Relaxed surfaces of Rb2AgFeF6 (Fm-3m)

Miller indices refer to the conventional cell with roughly a = 8.7 Å. A slab's termination, or an adsorbate's site, needn't be the most stable one. Unless it was free, the lattice is the bulk crystal's, which may come from another functional.

A (110) slab (4 Ag, 24 F, 4 Fe and 8 Rb atoms), relaxed in r2SCAN+U:
40
Lattice="6.1268 0 0 0 8.6646 0 0 0 27.8362" pbc="T T F"
F 1.603 0 8.169
F 4.524 0 8.169
Fe 3.063 0 9.328
Ag 3.063 4.332 9.322
Rb 0 1.931 9.405
F 3.063 2.032 9.431
F 3.063 6.633 9.431
Rb 0 6.734 9.405
F 1.738 0 10.818
F 4.389 0 10.818
F 1.34 4.332 10.905
F 4.786 4.332 10.905
F 0 2.392 12.338
Fe 0 4.332 12.313
F 0 6.272 12.338
Rb 3.063 2.129 12.395
Rb 3.063 6.536 12.395
Ag 0 0 12.461
F 1.387 4.332 13.669
F 4.74 4.332 13.669
F 1.677 0 14.167
F 4.45 0 14.167
Rb 0 2.203 15.442
Ag 3.063 4.332 15.375
Rb 0 6.461 15.442
Fe 3.063 0 15.523
F 3.063 1.94 15.498
F 3.063 6.725 15.498
F 1.723 0 16.931
F 4.404 0 16.931
F 1.325 4.332 17.018
F 4.802 4.332 17.018
F 0 2.3 18.405
Rb 3.063 2.401 18.432
Rb 3.063 6.264 18.432
F 0 6.364 18.405
Ag 0 0 18.514
Fe 0 4.332 18.508
F 1.461 4.332 19.666
F 4.666 4.332 19.666

A (111) slab (6 Ag, 36 F, 6 Fe and 12 Rb atoms), relaxed in r2SCAN+U with the first 22 atoms held:
60
Lattice="6.1268 0 0 0 10.6119 0 0 0 30.9075" pbc="T T F"
Ag 0 3.537 12.953
Ag 3.063 8.843 12.953
Rb 0 0 14.203
Rb 3.063 5.306 14.203
F 3.063 0.183 14.333
F 1.69 2.561 14.333
F 4.436 2.561 14.333
F 0 5.489 14.333
F 1.373 7.867 14.333
F 4.754 7.867 14.333
Fe 3.063 1.769 15.454
Fe 0 7.075 15.454
F 1.69 0.976 16.575
F 4.436 0.976 16.575
F 3.063 3.354 16.575
F 1.373 6.282 16.575
F 4.754 6.282 16.575
F 0 8.66 16.575
Rb 0 3.537 16.704
Rb 3.063 8.843 16.704
Ag 0 0 17.955
Ag 3.063 5.306 17.955
Ag 3.063 1.791 8.242
F 1.384 0.677 9.167
F 4.742 0.677 9.167
F 3.063 3.763 9.245
Rb 0 3.842 9.375
Rb 3.063 8.691 9.384
F 1.663 6.142 9.463
F 4.464 6.142 9.463
F 0 8.932 9.504
Fe 0 10.598 10.376
Fe 3.063 5.338 10.452
F 0 1.7 11.323
F 1.72 4.441 11.57
F 4.407 4.441 11.57
F 1.392 9.971 11.6
F 4.735 9.971 11.6
F 3.063 6.851 11.692
Rb 0 7.093 11.655
Rb 3.063 1.785 11.793
Rb 0 7.059 19.114
F 0 1.993 19.215
Rb 3.063 1.751 19.253
F 1.344 4.403 19.338
F 4.783 4.403 19.338
F 1.672 9.485 19.307
F 4.455 9.485 19.307
F 3.063 7.144 19.584
Fe 0 3.505 20.456
Fe 3.063 8.858 20.531
F 1.4 2.701 21.444
F 4.726 2.701 21.444
F 3.063 10.525 21.401
Rb 0 0.153 21.524
Rb 3.063 5.003 21.533
F 0 5.079 21.664
F 1.68 8.167 21.74
F 4.447 8.167 21.74
Ag 0 7.052 22.663

A (100) slab (4 Ag, 24 F, 4 Fe and 8 Rb atoms), relaxed in r2SCAN+U:
40
Lattice="6.1268 0 0 0 6.1268 0 0 0 33.2292" pbc="T T F"
F 0 0 8.18
Rb 0 3.063 8.294
Fe 0 0 10.07
F 1.352 1.433 10.143
F 4.775 1.433 10.143
F 1.352 4.694 10.143
F 4.775 4.694 10.143
Ag 3.063 3.063 10.155
F 0 0 12.023
Rb 3.063 0 12.22
Rb 0 3.063 12.352
F 3.063 3.063 12.526
Ag 0 0 14.42
F 1.69 1.691 14.462
F 4.437 1.691 14.462
Fe 3.063 3.063 14.469
F 1.69 4.436 14.462
F 4.437 4.436 14.462
F 3.063 3.063 16.407
Rb 3.063 0 16.601
Rb 0 3.063 16.628
F 0 0 16.822
Fe 0 0 18.76
F 1.374 1.373 18.767
F 4.753 1.373 18.767
Ag 3.063 3.063 18.81
F 1.374 4.754 18.767
F 4.753 4.754 18.767
F 0 0 20.703
Rb 3.063 0 20.877
Rb 0 3.063 21.009
F 3.063 3.063 21.207
Ag 0 0 23.074
F 1.712 1.631 23.086
F 4.415 1.631 23.086
F 1.712 4.496 23.086
F 4.415 4.496 23.086
Fe 3.063 3.063 23.16
Rb 3.063 0 24.936
F 3.063 3.063 25.049

A (221) slab (8 Ag, 48 F, 8 Fe and 16 Rb atoms), relaxed in r2SCAN+U with the first 36 atoms held:
80
Lattice="6.1268 0 0 0 18.3804 0 0 0 28.8969" pbc="T T F"
F 1.69 16.902 12.133
F 4.436 16.902 12.133
Ag 3.063 3.063 12.282
Fe 0 12.254 12.282
F 1.69 7.606 12.432
F 4.436 7.606 12.432
F 0 14.084 12.93
Rb 0 5.106 13.004
Rb 3.063 14.296 13.004
F 3.063 5.317 13.079
F 1.373 11.796 13.577
F 4.754 11.796 13.577
Fe 3.063 7.148 13.726
Ag 0 16.338 13.726
F 1.373 2.5 13.876
F 4.754 2.5 13.876
Rb 3.063 0 14.448
F 3.063 8.979 14.374
Rb 0 9.19 14.448
F 0 0.212 14.523
F 1.69 6.69 15.021
F 4.436 6.69 15.021
Fe 0 2.042 15.171
Ag 3.063 11.232 15.171
F 1.69 15.775 15.32
F 4.436 15.775 15.32
F 0 3.873 15.818
Rb 3.063 4.085 15.893
Rb 0 13.275 15.893
F 3.063 13.486 15.967
F 1.373 1.585 16.465
F 4.754 1.585 16.465
Ag 0 6.127 16.615
Fe 3.063 15.317 16.615
F 1.373 10.669 16.764
F 4.754 10.669 16.764
Ag 0 0.177 8.237
F 1.469 4.637 8.314
F 4.658 4.637 8.314
F 0 2.341 8.8
Rb 3.063 2.363 8.869
Fe 0 4.245 9.401
F 1.676 17.807 9.5
F 4.451 17.807 9.5
Rb 3.063 5.984 10.178
F 0 6.096 10.191
Rb 0 15.137 10.288
F 3.063 15.509 10.253
F 1.325 3.707 10.789
F 4.802 3.707 10.789
Fe 3.063 17.302 10.801
Ag 0 8.224 10.883
F 1.386 12.685 11.062
F 4.741 12.685 11.062
F 3.063 0.799 11.413
Rb 0 1.055 11.643
F 0 10.301 11.687
Rb 3.063 10.509 11.672
Rb 0 17.061 17.225
F 3.063 17.269 17.21
Rb 3.063 8.135 17.254
F 0 8.393 17.484
F 1.678 14.887 17.836
F 4.449 14.887 17.836
Ag 3.063 0.965 18.014
F 1.739 5.481 18.107
F 4.388 5.481 18.107
Fe 0 10.271 18.096
F 0 12.064 18.642
Rb 3.063 12.436 18.611
F 3.063 3.093 18.706
Rb 0 3.203 18.719
F 1.387 9.768 19.397
F 4.739 9.768 19.397
Fe 3.063 4.943 19.496
Rb 0 6.824 20.03
F 3.063 6.847 20.097
F 1.594 4.552 20.583
F 4.533 4.552 20.583
Ag 3.063 9.01 20.656

A (310) slab (8 Ag, 48 F, 8 Fe and 16 Rb atoms), relaxed in r2SCAN+U with the first 36 atoms held:
80
Lattice="8.6646 0 0 0 13.7 0 0 0 26.718" pbc="T T F"
Rb 2.166 4.11 11.304
Rb 6.498 4.11 11.304
Ag 0 10.96 11.304
F 2.391 10.96 11.304
Fe 4.332 10.96 11.304
F 6.274 10.96 11.304
F 0 6.236 11.776
F 4.332 12.802 11.918
F 0 13.228 12.06
F 4.332 6.094 12.202
Fe 0 1.37 12.674
F 1.942 1.37 12.674
Ag 4.332 1.37 12.674
F 6.723 1.37 12.674
Rb 2.166 8.22 12.674
Rb 6.498 8.22 12.674
F 4.332 10.346 13.146
F 0 3.212 13.288
F 4.332 3.638 13.43
F 0 10.204 13.572
Ag 0 5.48 14.044
F 2.391 5.48 14.044
Fe 4.332 5.48 14.044
F 6.274 5.48 14.044
Rb 2.166 12.33 14.044
Rb 6.498 12.33 14.044
F 0 0.756 14.516
F 4.332 7.322 14.658
F 0 7.748 14.8
F 4.332 0.614 14.942
Rb 2.166 2.74 15.414
Rb 6.498 2.74 15.414
Fe 0 9.59 15.414
F 1.942 9.59 15.414
Ag 4.332 9.59 15.414
F 6.723 9.59 15.414
F 4.332 0.931 8.067
F 0 7.765 8.244
F 2.376 2.655 8.645
F 6.289 2.655 8.645
Ag 0 2.904 8.588
Fe 4.332 2.659 8.72
Rb 1.988 9.654 8.843
Rb 6.677 9.654 8.843
F 4.332 4.534 8.879
F 0 11.686 9.089
F 0 5.033 9.409
F 4.332 11.524 9.456
Ag 4.332 6.725 9.864
Fe 0 6.876 9.919
Rb 2.15 13.586 9.917
Rb 6.515 13.586 9.917
F 1.985 6.944 10.005
F 6.68 6.944 10.005
F 4.332 2.282 10.555
F 4.332 9.089 10.65
F 0 8.669 10.735
F 0 1.943 10.792
F 4.332 4.907 15.926
F 4.332 11.881 15.982
F 0 11.461 16.068
F 0 4.577 16.166
F 2.348 13.606 16.713
F 6.317 13.606 16.713
Rb 2.183 6.964 16.802
Rb 6.481 6.964 16.802
Fe 4.332 13.674 16.799
Ag 0 0.125 16.854
F 4.332 1.816 17.309
F 0 9.026 17.262
F 4.332 8.864 17.629
F 0 2.319 17.832
Rb 2.344 10.896 17.876
Rb 6.321 10.896 17.876
Fe 0 4.194 17.999
Ag 4.332 3.947 18.13
F 1.956 4.197 18.075
F 6.708 4.197 18.075
F 4.332 12.784 18.474
F 0 5.92 18.657

A (210) slab (6 Ag, 36 F, 6 Fe and 12 Rb atoms), relaxed in r2SCAN+U with the first 24 atoms held:
60
Lattice="8.6646 0 0 4.3323 9.6873 0 0 0 28.1924" pbc="T T F"
F 8.665 8.618 11.825
F 4.332 5.612 12.493
Rb 2.166 0.969 12.593
Rb 6.498 0.969 12.593
F 8.665 6.013 12.693
F 4.332 3.007 13.361
Ag 4.332 7.75 13.562
F 6.723 7.75 13.562
Fe 8.665 7.75 13.562
F 10.606 7.75 13.562
F 8.665 2.806 13.762
F 8.665 9.487 14.43
Rb 2.166 4.844 14.53
Rb 6.498 4.844 14.53
F 8.665 0.201 14.631
F 8.665 6.882 15.298
F 1.942 1.937 15.499
Ag 4.332 1.937 15.499
F 6.723 1.937 15.499
Fe 8.665 1.937 15.499
F 4.332 6.681 15.7
F 8.665 3.674 16.367
Rb 6.498 8.719 16.468
Rb 10.831 8.719 16.468
F 8.665 1.118 8.142
F 4.332 7.942 8.945
Rb 1.959 2.956 9.014
Rb 6.705 2.956 9.014
F 8.665 4.886 9.515
F 2.04 0.036 9.735
F 6.625 0.036 9.735
Fe 4.332 9.667 9.657
Ag 8.665 9.673 9.72
F 4.332 4.684 9.875
Rb 6.413 6.745 10.644
Rb 10.916 6.745 10.644
F 8.665 1.663 10.713
F 4.332 2.126 10.718
F 4.332 8.82 11.434
Fe 4.332 3.875 11.625
Ag 8.665 3.922 11.621
F 2.4 3.854 11.657
F 6.264 3.854 11.657
F 4.332 4.078 16.443
F 8.665 1.118 17.29
F 6.319 5.729 17.339
F 11.01 5.729 17.339
Fe 4.332 5.793 17.444
F 4.332 0.764 17.502
Ag 8.665 5.891 17.498
F 4.332 7.562 18.177
Rb 2.335 2.937 18.315
Rb 6.329 2.937 18.315
F 8.665 7.922 18.768
F 4.332 4.757 19.011
Fe 4.332 0.049 19.245
F 2.377 0.057 19.288
F 6.288 0.057 19.288
Ag 4.332 9.517 19.336
F 4.332 1.643 20.163

A (210) slab (6 Ag, 36 F, 6 Fe and 12 Rb atoms), relaxed in r2SCAN+U:
60
Lattice="8.6646 0 0 4.3323 9.6873 0 0 0 27.5248" pbc="T T F"
F 8.642 7.243 8.07
Rb 10.765 8.942 8.207
F 8.826 3.906 8.421
F 4.649 1.173 8.996
Fe 8.706 5.653 8.979
Ag 4.419 5.823 9.046
F 10.69 5.831 9.05
F 6.737 5.537 9.072
F 8.566 0.814 9.221
Rb 2.286 2.536 9.733
Rb 6.57 2.789 10.007
F 4.235 7.873 10.109
Ag 8.627 9.631 10.815
F 8.698 5.623 10.867
Fe 4.334 9.65 10.917
F 4.321 4.526 11.005
F 6.263 9.617 10.992
F 11.044 9.612 11.016
F 8.682 1.736 11.762
Rb 6.393 6.822 11.919
Rb 10.95 6.799 11.961
F 4.328 2.035 12.154
Ag 8.682 3.932 12.671
F 4.339 8.816 12.691
Fe 4.335 3.832 12.831
F 2.392 3.865 12.826
F 6.285 3.863 12.795
F 8.636 8.474 12.86
F 4.35 5.642 13.554
Rb 2.126 0.978 13.763
Rb 6.532 0.961 13.765
F 8.64 5.985 13.973
F 4.354 3.153 14.668
F 6.706 7.764 14.733
Fe 8.656 7.795 14.697
F 10.598 7.762 14.701
F 8.652 2.81 14.836
Ag 4.308 7.694 14.856
F 8.663 9.592 15.374
Rb 6.597 4.805 15.609
Rb 10.705 4.828 15.566
F 8.641 0.203 15.766
F 1.946 2.015 16.511
F 6.728 2.01 16.535
F 8.669 7.101 16.523
Fe 8.657 1.977 16.61
Ag 4.364 1.996 16.713
F 4.292 6.004 16.66
F 8.756 3.753 17.418
Rb 6.42 8.838 17.522
Rb 10.705 9.091 17.796
F 8.757 1.125 18.307
F 4.009 0.767 18.531
Ag 8.571 5.803 18.482
F 10.965 5.795 18.478
Fe 4.284 5.973 18.547
F 6.254 6.088 18.454
F 4.165 7.719 19.107
Rb 2.225 2.685 19.322
F 4.349 4.383 19.457
